Relaxed point defects in AgCO2 (P21/c)

Each is one defect in a periodic cell, named by the atoms that it adds and removes. Nearby atoms may have rearranged, and its site needn't be the most stable one. Unless it was free, the lattice is the bulk crystal's, which may come from another functional.

Pd in place of one Ag atom (Ag23C24O48Pd, charge +1), loosely relaxed in r2SCAN:
96
Lattice="-2.1537 -6.3079 9.2061 2.1537 -6.3079 -9.2061 10.0435 -6.3079 -0.0015" pbc="T T T"
O 8.072 -10.522 -8.186
Pd 2.375 -6.272 -8.083
Ag 4.305 -9.426 -5.95
Ag 7.633 -9.433 -6.009
O 1.835 -7.377 -5.751
O 6.354 -11.286 -5.706
O 9.712 -11.275 -5.7
O 5.203 -7.4 -5.642
C 2.412 -7 -4.692
C 3.103 -5.617 -4.746
C 9.102 -13.31 -4.567
C 6.437 -11.921 -4.618
C 9.78 -11.915 -4.615
C 5.762 -7.003 -4.578
O 3.607 -5.189 -3.668
O 3.67 -11.529 -3.57
O 7.02 -11.529 -3.569
O 10.365 -11.531 -3.562
O 2.474 -7.628 -3.6
O 9.169 -13.95 -3.482
O 5.816 -7.636 -3.489
O 9.162 -7.62 -3.454
Ag 1.206 -9.474 -3.227
Ag 4.561 -9.508 -3.17
Ag 7.864 -9.484 -3.206
Ag 1.264 -3.22 -3.187
Ag 3.188 -6.334 -1.451
Ag 6.663 -12.716 -1.409
Ag 3.238 -12.601 -1.385
Ag 9.867 -12.639 -1.395
Ag 6.443 -6.35 -1.393
O 1.917 -10.771 -1.123
O 5.293 -10.841 -1.113
O 8.586 -10.786 -1.121
O 0.764 -8.34 -1.052
O 7.431 -8.348 -1.05
O 5.231 -4.457 -1.109
O 7.547 -14.805 -0.974
O 4.116 -8.385 -1.033
O 1.919 -4.435 -1.047
O 0.776 -2.031 -1.036
C 2.029 -10.115 -0.051
C 8.777 -16.602 0.022
C 4.679 -15.025 0.029
C 5.368 -10.196 -0.032
C 8.671 -10.142 -0.04
C 4.698 -8.783 0.019
C 1.358 -8.715 -0.002
C 8.004 -8.738 0.006
C 1.981 -3.801 0.04
C 5.332 -3.818 -0.025
C 8.108 -15.197 0.085
C 1.283 -2.412 0.055
O 5.95 -10.587 1.02
O 2.627 -10.491 0.994
O 9.268 -10.521 1.006
O 9.327 -17.042 1.094
O 4.767 -14.384 1.11
O 1.431 -8.079 1.083
O 4.776 -8.142 1.102
O 8.09 -8.094 1.085
O 2.561 -4.172 1.095
O 8.181 -14.564 1.171
O 1.249 -1.754 1.151
Ag 6.892 -12.632 1.406
Ag 3.463 -12.527 1.433
Ag 0.089 -6.254 1.424
Ag 3.478 -6.26 1.403
Ag 6.758 -6.268 1.424
Ag 8.877 -15.765 3.238
Ag 2.165 -9.413 3.186
Ag 5.518 -9.43 3.177
Ag 8.809 -9.404 3.172
O 0.949 -11.33 3.343
O 4.225 -11.279 3.495
O 7.576 -11.292 3.496
O 0.849 -4.969 3.503
O 6.418 -13.727 3.589
O -0.296 -7.413 3.583
O 3.032 -7.398 3.595
O 6.375 -7.39 3.583
C 6.966 -13.314 4.648
C 4.281 -11.914 4.583
C 7.636 -11.916 4.587
C 0.263 -7.007 4.641
C 3.618 -7.011 4.644
C 0.931 -5.609 4.586
O 4.846 -11.526 5.646
O 8.198 -11.52 5.649
O 0.316 -7.63 5.737
O 3.7 -7.649 5.73
Ag 2.368 -9.481 6.005
Ag 5.749 -9.506 5.997
Ag 7.767 -12.716 7.767
O 6.579 -10.901 8.126
O 1.934 -8.331 8.186

Pd in place of one Ag atom (Ag23C24O48Pd, charge -1), loosely relaxed in r2SCAN:
96
Lattice="-2.1537 -6.3079 9.2061 2.1537 -6.3079 -9.2061 10.0435 -6.3079 -0.0015" pbc="T T T"
O 8.057 -10.452 -8.152
Pd 2.492 -6.37 -8.153
Ag 4.125 -9.514 -5.989
Ag 7.749 -9.317 -6.013
O 9.601 -11.397 -5.691
O 6.394 -11.135 -5.679
O 5.071 -7.517 -5.615
O 1.878 -7.204 -5.614
C 9.036 -13.45 -4.57
C 9.696 -12.047 -4.617
C 6.501 -11.793 -4.61
C 5.704 -7.153 -4.584
C 2.472 -6.848 -4.565
C 3.15 -5.451 -4.589
O 3.605 -11.681 -3.561
O 10.281 -11.659 -3.567
O 7.108 -11.431 -3.562
O 3.826 -5.141 -3.56
O 9.149 -14.108 -3.501
O 5.831 -7.813 -3.518
O 2.581 -7.514 -3.493
Ag 4.432 -9.628 -3.174
Ag 1.343 -9.373 -3.238
Ag 8.017 -9.379 -3.194
Ag 1.082 -3.317 -3.199
Ag 6.723 -12.717 -1.419
Ag 3.471 -6.37 -1.426
Ag 6.497 -6.287 -1.372
Ag 2.977 -12.637 -1.294
Ag 9.746 -12.59 -1.347
O 2.056 -10.505 -1.173
O 5.307 -10.929 -1.114
O 8.536 -10.724 -1.087
O 4.271 -8.437 -1.055
O 1.993 -4.692 -1.05
O 5.267 -4.373 -1.086
O 0.694 -2.358 -1.079
O 7.552 -14.805 -0.984
O 7.428 -8.287 -1.038
O 0.685 -8.226 -1.015
C 8.761 -16.653 -0.065
C 2.076 -9.912 -0.06
C 4.681 -14.945 0.043
C 5.396 -10.294 -0.031
C 8.622 -10.078 -0.005
C 4.78 -8.87 0.014
C 7.955 -8.688 0.039
C 1.325 -8.569 0.021
C 2.034 -4.008 0.009
C 5.34 -3.736 0
C 1.28 -2.665 -0.012
C 8.129 -15.242 0.053
O 9.464 -17.068 0.914
O 5.972 -10.681 1.024
O 9.201 -10.472 1.043
O 2.661 -10.304 0.985
O 1.304 -1.945 1.038
O 4.748 -14.295 1.12
O 4.834 -8.244 1.108
O 7.958 -8.089 1.143
O 1.407 -7.917 1.098
O 2.641 -4.323 1.075
O 8.206 -14.628 1.156
Ag 6.942 -12.687 1.347
Ag 3.656 -6.306 1.387
Ag 6.714 -6.23 1.426
Ag 3.073 -12.572 1.454
Ag -0.104 -6.249 1.462
Ag 8.815 -15.92 3.184
Ag 5.384 -9.556 3.203
Ag 2.299 -9.338 3.157
Ag 8.961 -9.25 3.166
O 6.446 -13.585 3.548
O 4.125 -11.42 3.481
O 7.595 -11.123 3.464
O 0.789 -5.103 3.512
O 0.845 -11.044 3.594
O -0.411 -7.51 3.586
O 6.269 -7.505 3.593
O 3.11 -7.274 3.583
C 7.702 -11.784 4.529
C 7.04 -13.188 4.588
C 4.216 -12.059 4.562
C 0.215 -7.156 4.625
C 3.688 -6.889 4.635
C 0.876 -5.753 4.59
O 4.808 -11.669 5.607
O 8.313 -11.409 5.571
O 7.134 -13.832 5.666
O 0.334 -7.832 5.683
O 3.778 -7.539 5.712
Ag 5.643 -9.623 6.034
Ag 2.516 -9.396 6.004
Ag 8.05 -12.644 7.63
O 6.379 -10.971 8.072
O 1.959 -8.263 8.184

Pd in place of one Ag atom (Ag23C24O48Pd, atomic moments summing to 1 μB), loosely relaxed in r2SCAN:
96
Lattice="-2.1537 -6.3079 9.2061 2.1537 -6.3079 -9.2061 10.0435 -6.3079 -0.0015" pbc="T T T"
O 8.052 -10.47 -8.167
Pd 2.444 -6.353 -8.02
Ag 4.171 -9.524 -5.973
Ag 7.769 -9.321 -6.024
O 9.631 -11.403 -5.699
O 6.404 -11.136 -5.686
O 1.948 -7.212 -5.735
O 5.105 -7.504 -5.627
C 2.49 -6.847 -4.653
C 9.049 -13.445 -4.574
C 9.715 -12.044 -4.618
C 6.505 -11.792 -4.615
C 5.711 -7.135 -4.581
C 3.164 -5.453 -4.643
O 3.603 -11.653 -3.566
O 10.299 -11.657 -3.568
O 7.112 -11.431 -3.567
O 2.527 -7.507 -3.577
O 3.781 -5.135 -3.583
O 9.148 -14.099 -3.5
O 5.809 -7.79 -3.508
Ag 4.45 -9.612 -3.177
Ag 1.334 -9.386 -3.245
Ag 8.02 -9.392 -3.211
Ag 1.112 -3.313 -3.184
Ag 3.377 -6.366 -1.466
Ag 6.759 -12.711 -1.442
Ag 3.086 -12.618 -1.36
Ag 9.783 -12.631 -1.37
Ag 6.429 -6.322 -1.378
O 5.282 -10.928 -1.111
O 1.916 -10.693 -1.113
O 8.585 -10.725 -1.111
O 1.938 -4.589 -1.075
O 5.258 -4.393 -1.101
O 0.791 -2.163 -1.054
O 7.546 -14.834 -1.001
O 4.161 -8.458 -1.048
O 0.726 -8.295 -1.036
O 7.419 -8.308 -1.041
C 8.766 -16.65 -0.006
C 4.662 -14.973 0.034
C 5.374 -10.278 -0.035
C 8.658 -10.088 -0.024
C 2.006 -10.048 -0.03
C 4.718 -8.868 0.009
C 1.337 -8.65 0.012
C 7.98 -8.694 0.025
C 2.019 -3.936 0
C 5.332 -3.758 -0.014
C 1.316 -2.555 0.022
C 8.113 -15.236 0.053
O 9.355 -17.058 1.044
O 5.973 -10.649 1.014
O 9.234 -10.481 1.027
O 2.589 -10.434 1.017
O 8.191 -14.596 1.138
O 4.755 -14.317 1.105
O 4.79 -8.231 1.095
O 8.022 -8.072 1.117
O 1.431 -7.996 1.084
O 2.627 -4.283 1.052
O 1.314 -1.906 1.112
Ag 6.967 -12.648 1.36
Ag 3.619 -6.293 1.368
Ag 6.679 -6.251 1.438
Ag 3.234 -12.565 1.462
Ag -0.044 -6.264 1.453
Ag 8.97 -9.281 3.149
Ag 8.749 -15.862 3.222
Ag 5.393 -9.536 3.203
Ag 2.295 -9.307 3.174
O 4.155 -11.405 3.498
O 0.905 -11.062 3.522
O 7.613 -11.128 3.498
O 0.803 -5.101 3.5
O 6.461 -13.579 3.558
O -0.389 -7.51 3.581
O 6.292 -7.502 3.584
O 3.115 -7.267 3.571
C 7.038 -13.187 4.609
C 4.23 -12.044 4.581
C 7.705 -11.784 4.568
C 0.21 -7.139 4.63
C 3.683 -6.883 4.63
C 0.876 -5.738 4.585
O 4.809 -11.657 5.635
O 8.303 -11.42 5.622
O 7.112 -13.827 5.693
O 0.302 -7.788 5.706
O 3.752 -7.526 5.713
Ag 5.638 -9.612 6.032
Ag 2.51 -9.4 6.004
Ag 7.94 -12.694 7.709
O 6.521 -10.964 8.108
O 1.897 -8.303 8.194
